Relaxed structures from a DFT study of a Si dangling bond (backed by three Si) near the interface of SiO2 on Si0.75Ge0.25(001) strained to Si

They can include metastable forms and reference structures, such as a clean host or a free molecule. Learned potentials proposed many of the starting structures, and made any amorphous part.

A reaction's end (Ge20H8O70Si113), relaxed in r2SCAN:
211
Lattice="10.8886 0 0 0 10.8886 0 0.5327 0.1803 30.2467" pbc="T T T"
O 2.836 8.192 0.156
O 8.353 2.686 0.261
Si 4.438 4.109 0.614
Si 1.686 7.092 0.607
Si 3.959 9.32 0.618
Si 1.316 1.334 0.753
Si 7.273 1.54 0.765
Si 7.493 7.395 0.781
Si 9.186 9.129 0.819
Si 9.461 3.755 0.862
Si 2.844 5.403 1.844
Si 5.602 8.21 1.944
Si 2.852 0.043 1.97
Si 5.706 2.763 2.043
Si 8.348 5.522 1.969
Si 0.137 8.195 1.993
Si 8.306 10.859 2.143
Si 0.061 2.616 2.23
Si 4.237 1.405 3.327
Si 1.526 4.083 3.337
Si 4.228 6.772 3.258
Si 7.02 4.145 3.395
Si 9.722 6.801 3.387
Si 6.861 9.549 3.429
Si 1.504 9.557 3.355
Si 9.632 1.279 3.559
Si 2.897 2.759 4.716
Ge 5.554 5.441 4.743
Si 2.896 8.169 4.66
Si 8.313 8.183 4.718
Si 8.324 2.761 4.798
Ge 0.161 5.416 4.778
Ge 5.52 10.915 4.802
Ge 0.149 10.812 4.858
Ge 1.555 6.841 6.141
Si 4.17 9.5 6.15
Ge 1.539 1.397 6.159
Ge 6.943 1.412 6.188
Si 4.208 4.078 6.161
Si 9.679 4.063 6.191
Ge 6.959 6.835 6.15
Si 9.625 9.472 6.2
Si 2.884 5.446 7.545
Si 8.316 5.43 7.53
Si 5.558 8.191 7.532
Si 11.017 8.152 7.542
Si 2.857 10.871 7.54
Si 0.14 2.724 7.564
Si 5.559 2.757 7.559
Si 8.306 10.884 7.552
Si 4.195 1.38 8.879
Si 9.649 1.369 8.922
Si 1.525 4.069 8.898
Si 6.96 4.084 8.906
Si 4.216 6.83 8.915
Si 9.662 6.79 8.89
Si 1.487 9.516 8.896
Si 6.928 9.533 8.899
Si 8.303 8.161 10.226
Si 2.889 2.737 10.276
Si 8.307 2.744 10.296
Ge 5.581 5.437 10.296
Ge 11.011 5.4 10.277
Si 2.858 8.198 10.278
Ge 5.533 10.907 10.274
Ge 11.002 10.859 10.303
Ge 1.537 1.372 11.686
Ge 6.897 1.415 11.706
Si 4.224 4.067 11.698
Si 9.661 4.061 11.708
Ge 1.518 6.792 11.676
Ge 6.982 6.83 11.701
Si 9.601 9.473 11.651
Si 4.17 9.566 11.685
Si 10.939 8.102 13.01
Si 5.557 8.233 12.998
Si 8.227 10.823 12.991
Si 11.039 2.716 13.054
Si 2.912 5.429 13.069
Si 8.337 5.428 13.1
Si 2.861 10.902 13.138
Si 5.539 2.778 13.164
Si 9.605 1.288 14.259
Si 1.419 9.43 14.318
Si 1.553 4.057 14.41
Si 4.264 6.886 14.371
Si 6.879 9.526 14.427
Si 6.976 4.132 14.505
Si 9.647 6.799 14.499
Si 4.184 1.416 14.563
Si 10.895 10.748 15.592
Si 8.369 2.649 15.71
Si 2.802 8.157 15.703
Ge 11.09 5.413 15.818
Ge 5.763 5.737 15.836
Si 8.268 8.217 15.8
Si 3.021 2.971 15.944
Ge 5.576 10.91 15.905
O 1.072 0.88 16.309
Si 10.076 3.619 16.979
Si 4.201 4.6 17.077
Si 1.81 6.575 17.127
Si 3.955 9.607 17.098
Si 9.414 9.749 17.096
Si 7.292 1.151 17.154
Si 0.806 2.008 17.443
O 2.315 2.624 17.445
Ge 6.928 7.176 17.485
O 3.025 5.605 17.649
O 8.366 10.898 17.652
H 3.026 10.535 17.801
O 5.007 3.967 18.339
H 9.664 3.986 18.345
O 1.103 7.215 18.445
O 9.991 8.964 18.417
O 6.782 1.987 18.458
Si 5.334 8.559 18.617
O 11.182 1.232 18.766
Si 6.308 3.395 19.101
O 7.545 4.453 19.106
O 9.585 6.414 19.178
Si 10.626 7.671 19.174
Si 8.002 6.01 19.333
O 5.93 9.857 19.453
O 4.749 7.534 19.767
Si 10.904 1.263 20.355
O 5.827 3.119 20.602
O 9.316 1.208 20.727
O 11.032 8.146 20.666
O 0.655 2.633 20.895
O 7.691 6.317 20.902
Si 5.623 10.426 20.946
O 4.623 0.804 20.993
O 0.686 10.797 20.956
O 3.239 3.005 21.234
Si 4.553 7.683 21.377
Si 4.69 2.357 21.456
O 1.558 5.003 21.644
Si 10.923 9.46 21.607
O 7.019 10.921 21.565
O 3.025 7.293 21.731
Si 8.577 0.27 21.839
Si 1.763 3.382 21.793
O 4.92 9.216 21.776
O 9.339 9.731 21.847
O 5.514 6.692 22.208
Si 7.005 6.086 22.355
Si 2.295 6.114 22.565
O 6.946 4.524 22.792
O 5.179 2.52 22.995
O 0.789 9.212 23.005
O 8.718 0.962 23.284
O 1.507 2.851 23.295
O 3.435 5.275 23.353
O 7.79 6.872 23.511
O 1.313 6.747 23.677
Si 6.181 3.509 23.802
H 1.963 3.263 24.037
Si 0.633 8.125 24.19
O 9.973 7.845 24.44
Si 8.063 1.236 24.727
O 7.206 2.606 24.661
O 5.334 4.393 24.865
Si 3.912 5.144 24.879
Si 8.562 7.246 24.883
O 7.097 10.877 25.15
O 1.32 8.672 25.532
O 2.754 4.22 25.556
O 4.042 6.599 25.556
O 9.302 1.45 25.747
O 7.666 8.341 25.655
O 8.772 5.879 25.753
O 5.268 8.957 26.023
Si 6.768 9.594 26.092
H 2.873 10.576 26.115
O 0.768 2.696 26.407
Si 4.485 7.684 26.676
Si 2.133 9.452 26.693
Si 10.148 2.25 26.861
Si 2.067 3.547 26.854
O 9.345 3.628 27.187
Si 8.991 5.215 27.208
O 9.709 8.555 27.157
O 3.156 8.34 27.332
O 3.171 2.591 27.547
O 5.327 4.165 27.631
H 10.36 8.043 27.644
O 6.962 10.151 27.626
O 5.396 6.859 27.751
O 1.7 4.742 27.872
H 9.118 8.864 27.851
O 1.162 10.031 27.855
O 5.444 1.451 27.955
O 7.625 5.415 28.047
O 10.241 5.97 27.953
O 10.33 1.214 28.102
Si 4.622 2.818 28.223
Si 6.037 5.473 28.309
Si 6.198 0.216 28.703
Si 0.631 5.478 28.824
Si 11.045 10.836 28.828
O 1.386 6.722 29.533
O 9.951 9.827 29.5
O 5.126 10.193 29.516
H 7.758 7.36 29.584
O 7.267 0.893 29.707
O 4.473 3.115 29.812
O 10.965 4.409 29.886
O 5.78 5.382 29.918
O 0.972 0.454 30.119
H 2.398 2.496 30.059

A reaction's end (Ge20H8O70Si113), relaxed in r2SCAN:
211
Lattice="10.8886 0 0 0 10.8886 0 0.5327 0.1803 30.2467" pbc="T T T"
O 2.822 8.183 0.115
O 8.357 2.687 0.241
Si 1.674 7.086 0.586
Si 3.945 9.318 0.572
Si 1.303 1.234 0.733
Si 7.248 1.548 0.697
Si 4.403 4.174 0.666
Si 7.548 7.254 0.843
Si 9.203 9.038 0.798
Si 9.476 3.738 0.862
Si 2.819 5.428 1.882
Si 5.612 8.156 1.876
Si 5.709 2.768 2.023
Si 0.152 8.166 2.003
Si 2.855 10.883 1.98
Si 8.392 5.446 2.085
Si 8.287 10.82 2.053
Si 0.082 2.57 2.193
Si 4.246 1.391 3.307
Si 1.522 4.05 3.336
Si 4.235 6.782 3.262
Si 7.024 4.089 3.439
Si 9.767 6.768 3.431
Si 1.511 9.526 3.372
Si 6.866 9.508 3.372
Si 9.617 1.238 3.503
Si 2.908 2.737 4.71
Ge 5.556 5.427 4.742
Si 2.909 8.153 4.681
Si 8.323 8.165 4.705
Si 8.336 2.703 4.805
Ge 0.195 5.383 4.81
Ge 0.136 10.797 4.838
Ge 5.538 10.883 4.767
Ge 1.539 1.375 6.145
Ge 6.971 6.818 6.144
Si 4.19 9.491 6.149
Ge 6.955 1.363 6.189
Si 9.687 4.028 6.193
Si 4.218 4.058 6.161
Ge 1.586 6.811 6.163
Si 9.632 9.451 6.195
Si 8.328 5.409 7.525
Si 0.143 8.132 7.539
Si 5.576 8.176 7.533
Si 2.867 10.859 7.533
Si 0.156 2.702 7.568
Si 5.576 2.732 7.55
Si 2.91 5.421 7.565
Si 8.321 10.854 7.562
Si 9.666 1.349 8.926
Si 4.206 1.367 8.876
Si 1.54 4.049 8.907
Si 6.974 4.064 8.904
Si 4.24 6.815 8.923
Si 9.676 6.771 8.888
Si 1.503 9.499 8.893
Si 6.943 9.511 8.909
Si 8.322 8.142 10.233
Si 2.909 2.723 10.284
Si 8.327 2.731 10.298
Ge 5.605 5.422 10.303
Ge 11.028 5.387 10.28
Si 2.877 8.186 10.281
Ge 11.023 10.843 10.308
Ge 5.547 10.895 10.274
Ge 1.558 1.358 11.693
Ge 6.913 1.404 11.707
Si 4.244 4.057 11.705
Si 9.679 4.051 11.715
Ge 1.537 6.78 11.68
Ge 7.003 6.816 11.713
Si 9.62 9.458 11.656
Si 4.189 9.556 11.691
Si 10.96 8.091 13.019
Si 5.579 8.227 13.008
Si 8.245 10.812 12.992
Si 11.063 2.709 13.059
Si 2.936 5.425 13.077
Si 8.362 5.42 13.112
Si 2.884 10.893 13.147
Si 5.564 2.774 13.17
Si 9.624 1.281 14.255
Si 1.442 9.42 14.325
Si 1.577 4.054 14.418
Si 4.287 6.882 14.385
Si 6.9 9.522 14.44
Si 6.999 4.129 14.518
Si 9.669 6.793 14.515
Si 4.211 1.413 14.568
Si 10.92 10.749 15.587
Si 8.399 2.646 15.712
Si 2.824 8.153 15.718
Ge 11.115 5.408 15.834
Si 8.294 8.219 15.818
Si 3.057 2.975 15.946
Ge 5.794 5.743 15.856
Ge 5.603 10.915 15.919
O 1.102 0.899 16.275
Si 10.102 3.612 16.994
Si 4.232 4.605 17.093
Si 1.834 6.573 17.147
Si 3.973 9.615 17.105
Si 9.444 9.76 17.104
Si 7.323 1.162 17.166
Si 0.845 2.003 17.434
O 2.352 2.619 17.446
Ge 6.954 7.191 17.52
O 3.05 5.603 17.669
O 8.394 10.905 17.664
H 3.039 10.543 17.803
O 5.045 3.981 18.358
H 9.672 3.974 18.358
O 10.022 8.972 18.424
O 6.833 2.018 18.468
O 1.125 7.211 18.469
Si 5.352 8.58 18.631
O 0.366 1.185 18.747
Si 6.349 3.419 19.119
O 7.574 4.489 19.165
O 9.607 6.434 19.226
Si 10.652 7.686 19.191
Si 8.023 6.046 19.401
O 5.949 9.881 19.466
O 4.766 7.563 19.792
Si 10.943 1.269 20.326
O 9.345 1.218 20.647
O 5.872 3.135 20.622
O 11.051 8.177 20.682
O 0.681 2.657 20.837
O 4.636 0.831 21.001
O 7.738 6.355 20.986
Si 5.645 10.46 20.954
O 0.709 10.825 20.995
O 3.265 3.035 21.201
Si 4.569 7.721 21.398
Si 4.71 2.386 21.451
O 1.593 5.02 21.618
Si 10.924 9.488 21.623
O 7.04 10.981 21.56
Si 8.604 0.33 21.795
Si 1.783 3.397 21.752
O 3.042 7.325 21.758
O 4.948 9.252 21.794
O 9.34 9.776 21.847
O 5.522 6.729 22.238
Si 7.017 6.156 22.43
Si 2.314 6.121 22.561
O 6.971 4.598 22.892
O 5.176 2.571 22.994
O 0.745 9.213 23.038
O 8.789 1.1 23.201
O 1.514 2.846 23.243
O 3.446 5.292 23.371
O 7.728 7.011 23.612
O 1.294 6.731 23.65
Si 6.178 3.534 23.832
H 1.967 3.233 24
Si 0.649 8.104 24.204
Si 8.079 1.235 24.64
O 10.013 7.81 24.581
O 7.185 2.583 24.66
O 5.31 4.375 24.911
Si 3.877 5.109 24.907
O 7.176 10.775 24.867
Si 8.56 7.277 24.975
O 2.704 4.162 25.521
O 1.403 8.647 25.508
O 3.975 6.539 25.639
O 9.244 1.401 25.753
O 8.686 5.872 25.789
O 5.381 8.815 25.773
O 7.892 8.44 25.914
Si 6.78 9.638 25.959
H 2.807 10.675 26.086
O 0.687 2.668 26.364
Si 4.527 7.703 26.613
Si 2.154 9.495 26.66
Si 1.936 3.585 26.824
Si 10.089 2.214 26.864
O 9.312 3.608 27.199
Si 8.905 5.184 27.241
O 3.281 8.485 27.285
O 6.686 10.465 27.342
O 2.984 2.679 27.646
O 5.085 4.293 27.659
O 1.493 4.849 27.715
O 5.46 6.966 27.747
O 1.087 9.982 27.778
O 5.277 1.591 28.007
O 7.503 5.298 28.028
O 10.067 6.036 28.014
O 10.293 1.163 28.098
Si 4.443 2.927 28.29
Si 5.94 5.51 28.325
Si 6.07 0.316 28.653
Si 0.521 5.548 28.797
H 6.9 8.458 28.777
Si 11.013 10.77 28.809
H 8.213 9.269 28.905
O 7.347 9.119 29.32
O 9.942 9.695 29.429
O 1.364 6.734 29.509
O 4.981 10.304 29.47
O 7.197 1.002 29.599
H 7.997 6.841 29.745
O 4.338 3.225 29.877
O 10.94 4.445 29.87
O 5.705 5.453 29.933
H 2.373 2.345 29.993
O 0.925 0.347 30.122

A reaction's end (Ge20H8O70Si113), relaxed in r2SCAN:
211
Lattice="10.8886 0 0 0 10.8886 0 0.5327 0.1803 30.2467" pbc="T T T"
O 8.321 2.73 0.24
O 2.828 8.227 0.152
Si 4.436 4.139 0.603
Si 1.691 7.101 0.561
Si 3.93 9.359 0.645
Si 1.268 1.308 0.696
Si 7.262 1.581 0.782
Si 9.412 3.828 0.823
Si 7.372 7.513 0.832
Si 9.136 9.182 0.853
Si 2.845 5.443 1.838
Si 8.262 5.57 1.941
Si 2.81 0.078 1.967
Si 5.674 2.784 2.044
Si 0.107 8.204 1.954
Si 5.525 8.275 2.035
Si 8.296 0.036 2.168
Si 10.925 2.659 2.156
Si 4.208 1.428 3.327
Si 1.508 4.104 3.301
Si 4.184 6.8 3.3
Si 1.469 9.567 3.336
Si 6.987 4.176 3.391
Si 9.678 6.825 3.355
Si 6.848 9.607 3.458
Si 9.635 1.345 3.552
Si 2.87 2.789 4.707
Ge 0.129 5.436 4.744
Si 2.853 8.197 4.677
Si 8.298 8.213 4.716
Ge 5.494 0.068 4.822
Si 8.305 2.803 4.795
Ge 5.531 5.465 4.755
Ge 0.13 10.842 4.841
Ge 1.512 6.859 6.137
Ge 6.944 6.863 6.15
Ge 1.523 1.418 6.153
Ge 6.926 1.453 6.192
Si 4.181 4.103 6.164
Si 9.662 4.096 6.188
Si 4.145 9.526 6.155
Si 9.607 9.507 6.195
Si 2.855 5.472 7.543
Si 8.301 5.46 7.533
Si 5.539 8.216 7.533
Si 10.992 8.181 7.543
Si 2.839 10.899 7.545
Si 11.011 2.747 7.557
Si 5.539 2.79 7.565
Si 8.285 10.914 7.55
Si 4.181 1.404 8.883
Si 9.633 1.393 8.921
Si 1.507 4.089 8.898
Si 6.944 4.112 8.91
Si 9.644 6.818 8.896
Si 4.196 6.852 8.913
Si 1.47 9.538 8.897
Si 6.91 9.558 8.899
Si 8.286 8.186 10.231
Si 2.874 2.76 10.279
Si 8.293 2.767 10.299
Ge 10.996 5.422 10.278
Ge 5.564 5.462 10.3
Si 2.844 8.221 10.281
Ge 5.519 10.93 10.278
Ge 10.986 10.881 10.305
Ge 1.526 1.391 11.688
Ge 6.887 1.434 11.71
Si 4.213 4.086 11.702
Si 9.65 4.082 11.713
Ge 1.508 6.809 11.679
Ge 6.968 6.852 11.707
Si 9.588 9.493 11.656
Si 4.159 9.585 11.691
Si 10.928 8.118 13.013
Si 5.548 8.254 13.008
Si 8.216 10.841 12.998
Si 11.03 2.734 13.059
Si 2.904 5.448 13.076
Si 8.327 5.448 13.104
Si 2.85 10.921 13.142
Si 5.53 2.797 13.169
Si 9.598 1.303 14.264
Si 1.41 9.444 14.319
Si 1.548 4.071 14.417
Si 4.261 6.9 14.379
Si 6.873 9.543 14.44
Si 6.971 4.147 14.512
Si 9.641 6.813 14.508
Si 4.178 1.433 14.569
Si 10.89 10.763 15.595
Si 8.366 2.664 15.716
Si 2.794 8.171 15.703
Ge 11.081 5.421 15.828
Ge 5.763 5.752 15.848
Si 8.268 8.233 15.813
Ge 5.569 10.928 15.917
Si 3.019 2.986 15.952
O 1.072 0.902 16.298
Si 10.072 3.624 16.996
Si 4.201 4.615 17.089
Si 1.807 6.587 17.126
Si 3.945 9.618 17.101
Si 9.414 9.769 17.11
Si 7.289 1.171 17.165
Si 0.809 2.012 17.45
O 2.314 2.635 17.453
Ge 6.935 7.187 17.504
O 3.022 5.62 17.656
O 8.362 10.917 17.663
H 3.018 10.539 17.816
O 5.008 3.99 18.358
H 9.65 3.991 18.36
O 1.101 7.232 18.443
O 9.987 8.981 18.434
O 6.79 2.017 18.469
Si 5.33 8.564 18.61
O 11.21 1.202 18.766
Si 6.31 3.419 19.119
O 7.541 4.484 19.149
O 9.588 6.428 19.192
Si 10.629 7.684 19.178
Si 8.007 6.036 19.382
O 5.923 9.86 19.45
O 4.755 7.532 19.761
Si 10.927 1.236 20.353
O 5.837 3.137 20.622
O 9.336 1.176 20.711
O 11.045 8.14 20.674
O 0.675 2.608 20.888
Si 5.635 10.414 20.95
O 4.653 0.802 21.018
O 7.746 6.332 20.972
O 0.709 10.781 20.981
O 3.257 2.974 21.276
Si 4.562 7.672 21.37
Si 4.72 2.354 21.483
O 1.584 4.978 21.621
Si 10.941 9.443 21.627
O 7.042 10.886 21.559
O 3.037 7.276 21.725
Si 8.594 0.254 21.832
Si 1.772 3.359 21.797
O 4.93 9.203 21.776
O 9.36 9.717 21.877
O 5.519 6.673 22.196
Si 7.018 6.116 22.409
Si 2.327 6.077 22.547
O 7.003 4.56 22.884
O 5.239 2.519 23.011
O 0.796 9.168 23.026
O 8.721 0.978 23.261
O 1.481 2.851 23.301
O 3.472 5.24 23.331
O 7.705 6.99 23.59
O 1.341 6.691 23.664
Si 6.225 3.501 23.847
H 1.932 3.264 24.046
Si 0.673 8.062 24.196
O 10.022 7.758 24.497
Si 8.108 1.204 24.728
O 7.23 2.566 24.705
O 5.341 4.362 24.896
Si 3.923 5.123 24.869
Si 8.587 7.211 24.927
O 7.207 10.798 25.166
O 2.745 4.219 25.535
O 4.045 6.589 25.523
O 1.373 8.604 25.53
O 9.376 1.392 25.714
O 8.73 5.784 25.696
O 7.959 8.341 25.923
O 5.44 8.843 25.954
Si 6.894 9.547 26.157
H 2.788 10.597 26.189
O 0.835 2.611 26.394
Si 4.562 7.646 26.64
Si 2.134 9.395 26.717
Si 10.212 2.183 26.841
Si 2.115 3.495 26.837
O 9.41 3.56 27.152
Si 9.051 5.144 27.152
O 3.266 8.367 27.303
O 3.262 2.565 27.48
O 5.422 4.154 27.654
O 10.36 5.947 27.725
O 5.456 6.8 27.695
O 6.97 10.144 27.677
O 1.054 9.851 27.846
O 1.742 4.637 27.903
O 5.496 1.464 27.992
O 10.364 1.144 28.081
O 7.727 5.338 28.051
Si 4.671 2.834 28.226
Si 6.141 5.469 28.325
Si 6.212 0.221 28.746
Si 0.668 5.492 28.743
Si 11.008 10.738 28.829
H 7.889 8.32 28.91
O 1.52 6.685 29.438
H 9.853 7.16 29.442
O 7.485 7.649 29.474
O 9.862 9.78 29.485
O 5.124 10.22 29.551
O 7.29 0.877 29.748
O 4.428 3.161 29.801
O 10.869 4.527 29.831
H 2.336 2.414 29.938
O 5.843 5.378 29.929
O 0.962 0.346 30.11
H 10.135 7.079 30.125

A reaction's end (Ge20H8O70Si113), relaxed in r2SCAN:
211
Lattice="10.8886 0 0 0 10.8886 0 0.5327 0.1803 30.2467" pbc="T T T"
O 2.836 8.191 0.156
O 8.353 2.685 0.262
Si 4.438 4.11 0.615
Si 1.686 7.091 0.608
Si 3.959 9.319 0.617
Si 1.315 1.332 0.752
Si 7.273 1.538 0.766
Si 7.492 7.394 0.782
Si 9.184 9.128 0.819
Si 9.46 3.755 0.862
Si 2.845 5.404 1.845
Si 5.601 8.21 1.945
Si 2.852 0.042 1.969
Si 5.705 2.762 2.043
Si 8.347 5.521 1.97
Si 0.137 8.195 1.993
Si 8.306 10.858 2.144
Si 0.063 2.616 2.228
Si 4.237 1.405 3.327
Si 1.526 4.083 3.337
Si 4.228 6.772 3.259
Si 7.02 4.144 3.395
Si 9.722 6.801 3.387
Si 6.861 9.549 3.429
Si 1.504 9.557 3.355
Si 9.633 1.279 3.558
Si 2.897 2.759 4.716
Ge 5.554 5.441 4.743
Si 2.896 8.169 4.66
Si 8.313 8.182 4.719
Si 8.325 2.761 4.797
Ge 0.161 5.416 4.778
Ge 5.52 10.915 4.802
Ge 0.149 10.812 4.857
Ge 1.555 6.841 6.141
Ge 1.539 1.396 6.159
Ge 6.943 1.412 6.188
Si 4.208 4.078 6.161
Si 9.678 4.063 6.191
Ge 6.96 6.835 6.15
Si 4.169 9.5 6.15
Si 9.625 9.472 6.199
Si 2.884 5.445 7.545
Si 8.316 5.43 7.531
Si 5.558 8.191 7.532
Si 11.017 8.152 7.542
Si 2.857 10.871 7.541
Si 0.141 2.724 7.564
Si 5.559 2.757 7.559
Si 8.306 10.884 7.551
Si 4.195 1.38 8.879
Si 9.649 1.369 8.922
Si 1.525 4.069 8.898
Si 6.96 4.083 8.906
Si 4.216 6.83 8.915
Si 9.662 6.79 8.89
Si 1.487 9.516 8.896
Si 6.928 9.533 8.899
Si 8.303 8.161 10.226
Si 2.889 2.737 10.276
Si 8.307 2.744 10.296
Ge 5.581 5.437 10.296
Ge 11.011 5.4 10.276
Si 2.858 8.198 10.278
Ge 5.534 10.907 10.274
Ge 11.002 10.859 10.303
Ge 1.537 1.372 11.686
Ge 6.897 1.415 11.706
Si 4.224 4.067 11.697
Si 9.661 4.061 11.708
Ge 1.518 6.792 11.676
Ge 6.981 6.83 11.701
Si 9.601 9.473 11.651
Si 4.17 9.566 11.685
Si 10.939 8.102 13.01
Si 5.557 8.233 12.998
Si 8.227 10.823 12.991
Si 11.039 2.716 13.054
Si 2.912 5.43 13.069
Si 8.337 5.428 13.1
Si 2.861 10.902 13.137
Si 5.539 2.779 13.164
Si 9.605 1.289 14.26
Si 1.418 9.431 14.318
Si 1.553 4.058 14.409
Si 4.263 6.886 14.371
Si 6.878 9.527 14.427
Si 6.976 4.132 14.506
Si 9.647 6.8 14.499
Si 4.184 1.416 14.563
Si 10.895 10.748 15.592
Si 8.368 2.649 15.71
Si 2.801 8.157 15.703
Ge 11.089 5.413 15.817
Ge 5.761 5.737 15.835
Si 8.267 8.217 15.799
Si 3.02 2.971 15.942
Ge 5.576 10.91 15.905
O 1.072 0.88 16.31
Si 10.076 3.62 16.979
Si 4.2 4.6 17.077
Si 1.81 6.575 17.127
Si 3.954 9.607 17.098
Si 9.414 9.75 17.096
Si 7.291 1.151 17.154
Si 0.806 2.009 17.443
O 2.315 2.624 17.444
Ge 6.927 7.177 17.484
O 3.024 5.605 17.649
O 8.365 10.898 17.651
H 3.025 10.536 17.801
O 5.006 3.966 18.339
H 9.666 3.986 18.346
O 1.102 7.214 18.445
O 9.99 8.964 18.417
O 6.78 1.987 18.458
Si 5.333 8.56 18.618
O 11.182 1.234 18.767
Si 6.307 3.395 19.1
O 7.544 4.452 19.103
O 9.584 6.414 19.177
Si 10.625 7.671 19.173
Si 8 6.01 19.331
O 5.929 9.857 19.453
O 4.749 7.534 19.768
Si 10.903 1.264 20.356
O 5.827 3.12 20.602
O 9.315 1.208 20.727
O 11.031 8.146 20.666
O 0.653 2.634 20.896
O 7.688 6.316 20.899
Si 5.622 10.427 20.946
O 4.621 0.805 20.992
O 0.685 10.798 20.957
O 3.238 3.007 21.233
Si 4.553 7.683 21.377
Si 4.689 2.358 21.455
O 1.557 5.004 21.646
Si 10.922 9.461 21.607
O 7.018 10.922 21.566
O 3.024 7.293 21.731
Si 8.576 0.27 21.84
Si 1.762 3.383 21.793
O 4.919 9.217 21.776
O 9.338 9.731 21.847
O 5.515 6.694 22.21
Si 7.005 6.086 22.353
Si 2.295 6.115 22.567
O 6.944 4.523 22.792
O 5.177 2.52 22.995
O 0.788 9.213 23.005
O 8.717 0.962 23.285
O 1.508 2.851 23.296
O 3.435 5.276 23.354
O 7.795 6.87 23.507
O 1.313 6.749 23.678
Si 6.18 3.509 23.802
H 1.967 3.26 24.036
Si 0.633 8.127 24.191
O 9.973 7.847 24.444
Si 8.062 1.236 24.728
O 7.205 2.606 24.661
O 5.334 4.393 24.865
Si 3.912 5.145 24.88
Si 8.562 7.246 24.881
O 7.096 10.877 25.15
O 1.321 8.675 25.532
O 2.754 4.221 25.557
O 4.043 6.6 25.557
O 7.661 8.34 25.649
O 9.301 1.451 25.748
O 8.772 5.88 25.752
O 5.266 8.959 26.027
Si 6.767 9.594 26.093
H 2.874 10.576 26.121
O 0.768 2.695 26.407
Si 4.484 7.685 26.679
Si 2.132 9.452 26.697
Si 10.148 2.25 26.861
Si 2.068 3.546 26.854
O 9.347 3.629 27.188
Si 8.991 5.216 27.207
O 9.708 8.556 27.156
O 3.154 8.338 27.335
O 3.172 2.591 27.546
O 5.329 4.164 27.632
H 10.337 7.996 27.618
O 6.963 10.152 27.627
O 5.396 6.859 27.752
O 1.701 4.741 27.873
O 10.243 5.973 27.95
H 9.137 8.87 27.865
O 1.162 10.032 27.858
O 5.444 1.451 27.958
O 7.625 5.416 28.047
O 10.33 1.214 28.102
Si 4.622 2.818 28.224
Si 6.037 5.473 28.31
Si 6.199 0.215 28.703
Si 0.631 5.478 28.824
Si 11.042 10.834 28.829
O 1.387 6.721 29.534
O 9.945 9.827 29.5
O 5.127 10.192 29.515
H 7.759 7.358 29.585
O 7.267 0.891 29.708
O 4.471 3.116 29.813
O 10.961 4.409 29.883
O 5.782 5.382 29.919
O 0.965 0.45 30.125
H 2.395 2.489 30.052
